Relaxed structures: HfOs on amorphous ZrO2

The learned potential PET-MAD made the oxide and the electrode by melting and quenching. DFT then relaxed the atoms toward forces of 0.1 eV/Å.

A periodic stack of oxide and electrode (Hf33O84Os33Zr42), relaxed in r2SCAN:
192
Lattice="10.5 0 0 0 10.5 0 0 0 25.7377" pbc="T T T"
Zr 5.891 8.54 0.116
Zr 3.572 0.098 0.194
Zr 7.683 2.108 0.246
O 3.568 8.313 0.217
Zr 3.251 3.419 0.439
O 0.282 5.235 0.423
O 1.38 2.567 0.814
O 7.01 3.958 1.024
O 5.431 6.758 1.055
O 9.399 2.889 1.216
Zr 9.985 6.809 1.158
O 1.812 10.324 1.156
O 7.539 8.69 1.315
O 5.188 10.088 1.307
O 4.097 1.88 1.461
O 1.35 7.615 1.64
O 3.127 5.016 1.707
O 10.036 0.11 1.926
O 7.38 1.233 2.005
Zr 3.332 7.171 1.994
O 8.929 5.628 2.517
Zr 0.402 2.013 2.59
Zr 8.206 9.877 2.69
Zr 5.338 1.093 2.948
Zr 8.023 3.777 2.864
Zr 1.078 9.223 2.98
O 9.681 8.13 3.062
O 3.118 8.803 3.306
O 2.043 2.899 3.406
O 4.524 6.249 3.602
O 6.287 2.807 3.69
O 9.611 3.031 3.849
Zr 2.88 4.713 3.805
O 1.877 6.436 3.808
O 6.446 10.145 3.754
O 1.113 0.56 4.04
Zr 8.677 6.673 4.259
O 3.891 0.764 4.41
O 7.397 5.033 4.456
O 7.221 7.872 4.73
O 8.971 10.205 4.726
O 4.039 3.602 5.096
Zr 5.408 6.962 5.192
O 1.367 4.534 5.329
O 1.222 8.761 5.253
Zr 2.507 2.054 5.356
Zr 3.268 9.525 5.45
Zr 6.168 3.527 5.629
Zr 7.168 10.015 5.788
Zr 1.431 6.604 5.873
O 9.667 6.322 5.971
O 6.536 1.469 6.128
O 0.391 1.991 6.085
O 3.467 6.941 6.055
O 5.279 8.951 6.128
Zr 0.008 10.382 6.111
Zr 10.049 3.914 6.254
O 5.667 5.441 6.434
O 8.057 3.482 6.723
Os 4.849 1.858 7.603
O 10.217 8.81 7.553
O 2.997 9.136 7.568
Hf 4.007 5.601 7.722
Hf 7.632 1.878 8.058
Os 0.769 2.422 8.104
Hf 9.494 7.025 8.124
Os 8.328 9.631 8.105
Hf 5.295 9.49 8.216
Hf 2.641 0.524 8.329
Os 1.278 5.208 8.261
Os 3.111 3.269 8.644
Hf 2.395 8.02 9.259
Os 4.882 7.09 9.726
Os 7.172 7.882 9.809
Hf 10.297 0.682 9.885
Hf 6.636 4.81 9.936
Hf 9.875 3.8 10.045
Hf 5.078 1.819 10.184
Os 0.509 6.281 10.269
Os 7.402 10.366 10.347
Os 7.713 2.464 10.672
Hf 3.492 5.1 10.821
Os 2.261 10.237 10.803
Hf 2.118 2.417 11.064
Os 8.709 6.508 11.18
Hf 4.772 9.354 11.342
Hf 0.084 8.465 11.918
Os 2.865 7.426 12.01
Os 5.469 3.833 12.097
Os 9.066 0.461 12.291
Os 7.679 8.735 12.339
Hf 5.927 6.582 12.472
Os 10.32 2.644 12.596
Hf 8.042 4.231 12.747
Hf 0.621 5.387 12.77
Os 3.853 1.11 12.856
Hf 6.514 0.886 12.95
Hf 1.336 0.294 13.288
Hf 3.496 5.87 14.102
Hf 2.045 3.087 14.241
Hf 8.73 6.881 14.232
Os 1.119 7.854 14.326
Hf 3.767 9.039 14.296
Os 8.199 2.231 14.58
Hf 5.122 2.973 14.638
Os 6.481 8.901 14.66
Os 6.545 5.299 14.753
Hf 9.107 9.825 14.835
Os 1.244 5.399 15.429
Os 0.213 1.556 15.46
Os 6.176 0.616 15.648
Hf 9.47 4.23 15.652
Os 3.262 1.114 15.768
Os 5.086 7.17 15.945
Os 1.565 9.717 15.93
Os 3.668 4.29 16.393
Os 9.989 7.457 16.54
Os 6.873 3.581 16.634
Hf 2.43 7.226 16.874
Hf 8.374 1.428 17.122
Hf 7.481 8.33 17.255
Hf 1.755 2.653 17.394
Hf 4.283 9.675 17.383
Os 9.92 9.713 17.466
Os 8.002 5.687 17.654
Hf 4.926 2.268 17.853
Hf 5.335 5.599 18.12
Zr 0.119 5.575 18.772
O 1.815 6.887 18.764
O 0.603 3.528 18.895
O 5 0.506 18.959
O 8.111 1.723 19.185
O 7.109 8.749 19.189
O 3.24 9.132 19.204
O 2.747 2.109 19.361
O 10.419 0.175 19.549
O 5.332 3.441 19.614
Zr 7.46 3.648 19.58
Zr 8.288 10.298 19.85
O 4.495 5.996 20.001
Zr 8.051 6.995 20.264
Zr 3.597 0.327 20.402
Zr 0.314 2.186 20.433
Zr 3.397 3.883 20.372
O 9.929 6.388 20.358
Zr 2.951 7.401 20.414
O 9.305 3.6 20.818
O 2.072 5.412 20.814
O 7.117 5.182 21.007
O 9.052 8.764 20.972
O 1.722 0.594 21.441
O 6.33 7.678 21.516
Zr 0.251 9.613 21.556
O 9.546 1.069 21.661
O 1.71 3.107 21.74
O 4.002 9.285 21.741
O 7.059 0.043 21.79
O 1.574 8.174 21.789
O 4.186 1.655 21.96
O 7.168 2.643 22.2
O 4.207 4.28 22.258
Zr 5.526 5.98 22.275
O 3.607 6.778 22.388
Zr 8.549 4.418 22.555
O 8.549 6.511 22.615
Zr 5.849 9.253 22.617
Zr 1.893 5.219 22.889
Zr 8.279 1.022 23.203
Zr 2.237 1.687 23.21
Zr 5.418 2.809 23.286
O 10.467 4.71 23.319
O 9.866 9.629 23.391
O 6.625 4.71 23.538
Zr 3.007 8.203 23.813
Zr 8.816 7.85 24.012
O 5.519 7.037 24.132
O 0.487 1.594 24.18
O 1.818 6.721 24.22
O 7.255 9.057 24.183
O 2.073 10.05 24.22
O 8.717 3.053 24.261
O 2.139 3.734 24.336
O 4.734 9.643 24.331
O 6.483 1.505 24.45
O 3.69 1.738 24.625
O 4.845 4.047 25.082
O 8.826 0.605 25.244
Zr 0.083 3.542 25.167
O 8.194 6.479 25.448
Zr 0.224 10.329 25.412
Zr 6.317 5.454 25.53
O 10.104 8.39 25.563

A periodic stack of oxide and electrode (Hf33O84Os33Zr42), relaxed in r2SCAN:
192
Lattice="10.5 0 0 0 10.5 0 0 0 25.5858" pbc="T T T"
O 4.609 10.266 0.001
Zr 7.988 2.765 0.281
O 0.762 1.16 0.373
O 4.61 6.844 0.447
Zr 2.3 2.487 0.632
O 6.455 4.539 0.701
O 8.663 0.956 0.953
O 6.2 1.846 1.002
O 0.638 6.217 0.996
O 2.545 7.915 1.045
O 8.126 6.738 1.14
O 6.78 9.09 1.097
O 2.686 4.302 1.597
O 9.628 9.188 1.576
O 3.836 1.614 1.782
Zr 4.999 3.571 1.769
Zr 9.503 5.349 1.882
Zr 5.648 0.099 2.041
Zr 10.316 0.782 2.219
O 8.671 3.418 2.158
Zr 0.804 8.003 2.206
O 1.433 2.083 2.645
Zr 4.062 7.443 2.638
O 4.023 9.509 2.722
O 4.521 5.312 2.787
Zr 7.945 8.164 2.757
O 1.264 9.937 2.94
O 6.102 7.403 2.962
O 9.815 7.096 3.148
O 7.336 10.206 3.182
Zr 2.937 0.797 3.442
O 0.137 4.422 3.468
O 2.1 6.752 3.454
O 6.322 3.586 3.585
Zr 2.105 4.458 3.669
O 7.962 5.618 3.9
O 9.437 1.426 3.996
O 5.074 0.929 4.059
O 3.525 3.01 4.094
Zr 8.516 3.415 4.237
Zr 5.934 5.665 4.202
O 4.316 7.016 4.673
O 8.271 8.456 4.79
Zr 8.008 0.033 5.034
Zr 5.289 2.617 5.249
O 2.427 0.716 5.37
O 7.417 2.118 5.514
O 2.219 4.943 5.738
Zr 9.11 6.681 5.701
Zr 2.453 7.046 5.686
O 9.175 4.537 5.813
O 5.477 4.663 5.901
O 0.42 7.568 6.113
O 9.643 10.417 6.315
Zr 0.731 1.215 6.447
O 3.418 8.505 6.667
O 6.793 10.395 6.676
Zr 3.748 0.026 6.885
O 4.495 2.021 7.017
O 9.786 2.43 7.412
Hf 5.771 5.645 7.748
Hf 7.951 1.401 7.85
Hf 8.919 4.344 7.876
Hf 2.263 4.817 7.865
Hf 10.137 9.127 7.907
Os 0.486 6.651 8.266
Os 8.25 6.879 8.294
Hf 6.895 9.133 8.321
Os 1.94 0.275 8.511
Hf 3.222 7.753 8.605
Os 6.424 3.326 8.975
Hf 3.85 2.341 9.084
Hf 0.393 2.215 9.413
Os 5.579 7.496 9.841
Os 4.278 5.1 9.954
Os 8.956 10.373 9.975
Os 6.13 0.625 10.122
Os 3.943 9.982 10.14
Os 10.088 4.942 10.224
Os 8.413 2.592 10.372
Os 1.829 6.219 10.406
Hf 7.257 5.309 10.499
Os 9.782 7.455 10.603
Hf 1.152 9.27 10.581
Os 1.888 3.731 10.998
Os 5.366 2.986 11.392
Hf 7.446 8.527 11.353
Os 3.504 7.614 11.478
Os 0.205 1.101 11.854
Hf 2.945 1.47 11.991
Hf 7.892 1.123 12.388
Os 5.691 6.547 12.41
Hf 9.76 3.579 12.627
Os 8.655 6.207 12.587
Hf 5.164 9.858 12.633
Hf 3.734 4.7 12.742
Os 2.283 9.465 12.876
Hf 9.752 8.95 12.992
Hf 0.909 6.219 13.137
Hf 6.789 4.224 13.52
Os 5.364 1.807 13.722
Os 1.733 3.205 13.823
Hf 3.872 7.501 14.256
Os 7.103 7.653 14.313
Os 7.173 10.192 14.394
Hf 0.149 1.032 14.497
Os 8.201 2.412 14.84
Os 1.275 8.46 14.895
Hf 3.22 0.338 15.008
Os 5.533 5.663 15.324
Os 8.651 5.628 15.362
Os 2.286 5.718 15.4
Hf 4.005 3.285 15.603
Os 9.203 8.633 15.621
Hf 0.059 3.881 15.78
Hf 5.542 9.186 16.219
Os 5.876 1.338 16.338
Os 1.709 1.857 16.575
Hf 8.445 0.524 16.67
Hf 7.062 3.908 16.682
Hf 0.408 6.82 16.939
Os 2.999 8.558 16.991
Hf 7.473 7.172 17.248
Hf 0.782 10.034 17.243
Hf 4.014 6.158 17.416
Hf 3.624 0.671 18.013
O 5.796 6.334 18.737
O 8.315 0.512 18.752
Zr 6.503 1.472 18.849
O 7.246 3.517 18.781
O 0.906 6.874 18.985
O 7.853 8.206 19.117
O 3.26 5.164 19.183
O 0.352 9.889 19.336
O 4.709 2.46 19.542
Zr 5.676 8.322 19.506
Zr 5.248 4.539 19.646
Zr 2.262 8.545 19.604
O 0.282 3.355 19.685
O 5.447 10.4 19.84
Zr 1.249 5.108 19.895
O 2.816 0.132 20.008
Zr 8.931 9.54 20.134
Zr 8.722 3.668 20.315
Zr 0.915 1.396 20.372
O 9.613 5.485 20.551
O 3.996 7.792 20.555
O 7.027 5.048 20.873
O 9.336 1.754 20.957
Zr 4.261 1.214 21.135
O 2.556 2.334 21.213
O 6.751 2.455 21.316
O 6.687 7.771 21.443
O 4.567 5.03 21.516
O 1.731 7.78 21.566
O 9.46 8.15 21.589
O 7.714 10.249 21.684
O 1.875 5.098 21.834
Zr 8.335 6.452 21.889
O 0.572 0.074 21.961
Zr 3.368 6.663 22.282
O 8.583 3.913 22.438
Zr 8.053 1.557 22.615
Zr 6.168 4.142 22.592
O 4.862 0.153 22.792
O 4.587 2.685 22.756
O 0.741 2.781 22.824
Zr 6.318 9.134 22.881
Zr 2.713 3.537 23.002
Zr 0.467 8.209 23.05
O 9.908 6.302 23.324
O 4.566 8.007 23.418
O 6.92 5.714 23.597
Zr 0.734 0.88 23.835
Zr 10.128 4.259 23.757
O 3.704 5.228 23.866
O 6.761 2.761 24.078
O 2.051 7.111 24.069
O 1.909 9.62 24.051
O 7.081 0.282 24.173
O 2.672 1.678 24.237
O 9.318 2.065 24.218
O 9.868 9.639 24.165
O 7.38 8.141 24.287
Zr 5.063 1.501 24.511
O 1.528 4.121 24.825
Zr 3.425 8.778 24.931
O 4.211 3.16 25.457
O 9.202 4.433 25.511
Zr 6.562 6.459 25.466
Zr 8.327 9.689 25.451
Zr 2.581 5.804 25.578

A periodic stack of oxide and electrode (Hf33O84Os33Zr42), relaxed in r2SCAN:
192
Lattice="10.5 0 0 0 10.5 0 0 0 25.9367" pbc="T T T"
O 5.009 2.516 0.035
O 1.316 2.956 0.239
O 3.017 0.661 0.354
O 9.161 2.389 0.484
Zr 9.319 8.887 0.549
Zr 7.305 5.727 0.581
Zr 3.935 7.307 0.616
Zr 10.285 4.18 0.76
O 5.158 8.985 0.774
O 0.397 0.032 0.949
Zr 7.158 2.185 0.897
O 2.229 8.315 0.992
O 5.371 5.929 1.359
O 7.66 7.661 1.377
O 5.971 0.708 1.643
O 3.365 3.799 1.773
O 6.844 3.993 1.805
O 1.14 5.215 1.847
O 10.167 7.609 1.757
O 8.447 10.078 1.898
O 8.84 5.321 2.059
Zr 2.411 10.17 2.093
Zr 6.537 9.293 2.387
Zr 9.973 1.088 2.609
Zr 5.031 4.318 2.743
Zr 1.46 7.067 2.721
O 10.242 3.22 2.78
O 3.581 7.462 2.816
O 8.033 1.899 2.923
O 1.649 1.471 3.058
Zr 1.824 3.697 3.223
O 1.097 9.252 3.307
Zr 8.731 7.115 3.381
Zr 8.314 3.946 3.527
O 3.783 10.325 3.578
O 6.76 7.789 3.813
O 2.358 5.543 4.083
O 3.647 3.083 4.245
O 6.347 3.32 4.179
O 0.131 6.97 4.233
O 6.545 10.257 4.186
O 5.117 5.545 4.251
O 9.778 0.682 4.531
O 8.394 5.57 4.663
Zr 3.999 7.17 4.802
O 8.935 8.647 4.784
Zr 7.174 1.452 4.906
Zr 3.336 1.118 4.979
Zr 0.408 8.933 5.177
O 0.996 3.698 5.254
O 8.709 3.038 5.448
O 2.153 7.771 5.545
O 1.522 0.399 5.813
Zr 4.975 4.048 5.833
O 5.278 1.765 5.922
Zr 7.172 8.746 5.875
Zr 0.023 2.067 6.001
O 5.087 8.415 5.976
Zr 1.712 5.461 6.156
O 7.78 0.221 6.396
O 3.765 5.732 6.37
O 6.633 4.74 6.748
Zr 8.697 4.918 6.861
O 0.032 6.121 7.071
O 8.098 7.111 7.087
O 10.239 9.322 7.199
Hf 4.576 1.558 7.887
Hf 1.606 10.357 7.9
Hf 4.576 8.751 7.975
Os 3.414 4.074 8.069
Hf 8.692 0.197 8.193
Hf 9.814 7.639 8.405
Os 10.113 2.412 8.634
Hf 6.155 5.501 8.637
Os 7.109 8.228 8.732
Os 2.096 2.252 9.027
Os 6.022 0.085 9.51
Os 8.77 4.43 9.473
Os 2.436 8.192 9.481
Os 3.702 6.099 9.855
Hf 1.16 5.025 10.12
Hf 7.406 2.219 10.418
Hf 3.411 0.078 10.458
Hf 4.319 3.356 10.558
Hf 0.057 0.584 10.761
Hf 5.497 7.736 10.92
Os 0.296 8.268 10.9
Hf 8.107 9.381 10.935
Os 8.704 6.519 10.966
Os 6.428 4.989 11.157
Os 1.699 2.535 11.563
Os 2.773 7.496 12.005
Os 5.823 0.527 12.141
Hf 9.511 3.876 12.266
Os 3.055 4.88 12.353
Os 0.452 6.127 12.424
Os 1.815 9.991 12.483
Os 4.315 9.214 13.065
Hf 3.514 1.695 13.261
Hf 6.259 3.525 13.266
Os 7.908 5.932 13.255
Os 4.989 6.36 13.337
Hf 10.1 8.774 13.48
Hf 8.082 0.905 13.608
Hf 6.936 8.408 13.659
Hf 0.554 1.519 13.846
Os 1.414 3.994 14.219
Hf 2.417 6.557 14.643
Os 4.049 3.81 14.662
Os 9.03 3.244 14.901
Hf 9.903 5.789 15.048
Hf 2.347 9.729 15.08
Hf 5.526 0.632 15.28
Os 4.934 8.423 15.407
Os 6.755 3.186 15.895
Os 7.823 9.723 15.889
Os 10.023 0.533 15.981
Os 2.582 1.845 16.01
Hf 5.235 5.794 15.996
Os 7.703 7.129 16.174
Os 0.23 8.185 16.153
Hf 0.375 3.201 16.842
Os 2.715 4.699 16.816
Os 3.015 7.817 17.051
Os 3.712 0.101 17.424
Hf 7.848 1.29 17.386
Hf 4.572 2.945 17.398
Hf 7.946 4.914 17.443
Hf 5.977 8.619 17.79
Hf 1.121 9.98 17.869
Hf 1.104 6.312 18.059
Hf 9.025 8.287 18.238
O 9.985 4.459 18.372
O 9.908 10.108 19.048
O 5.027 9.816 19.291
O 7.556 0.909 19.516
O 4.568 2.952 19.512
O 7.594 5.476 19.458
O 9.943 6.966 19.62
Zr 3.337 8.271 19.554
O 7.262 8.376 19.587
O 4.897 6.715 19.744
Zr 3.734 5.017 19.774
Zr 3.782 0.967 19.892
O 2.144 6.396 19.91
Zr 9.321 4.796 20.27
Zr 9.671 0.898 20.581
Zr 6.564 2.731 20.624
O 8.681 2.929 20.558
Zr 6.585 6.651 20.875
Zr 6.652 9.935 20.891
O 2.899 10.066 21.043
O 0.797 2.036 21.055
O 5.825 4.564 21.139
Zr 0.74 7.538 21.14
O 5.46 1.119 21.184
O 10.419 9.529 21.464
O 2.967 4.446 21.641
O 0.293 5.224 21.556
O 5.224 8.778 21.79
O 8.262 0.474 22.107
O 8.156 5.518 22.235
O 7.6 8.359 22.207
O 2.553 7.529 22.255
Zr 1.414 3.423 22.423
O 5.462 6.454 22.636
O 6.994 2.81 22.652
Zr 3.378 9.309 22.872
O 10.28 7.503 23.112
Zr 9.292 9.322 23.157
Zr 6.34 4.645 23.362
O 9.949 3.396 23.488
Zr 9.851 5.556 23.509
Zr 3.299 5.967 23.495
O 1.437 5.148 23.8
Zr 6.199 8.159 23.774
O 2.323 2.397 23.944
O 4.456 4.287 23.937
Zr 8.362 2.102 23.974
O 5.081 9.987 24.004
O 1.954 10.084 23.974
O 9.86 0.601 24.209
O 4.076 7.713 24.412
O 6.668 6.366 24.747
O 8.046 8.76 24.8
O 7.375 3.801 25.048
Zr 1.189 0.995 25.118
O 7.064 1.032 25.142
O 9.402 5.59 25.488
Zr 3.3 3.547 25.612
O 3.169 5.627 25.625
Zr 5.001 0.443 25.768
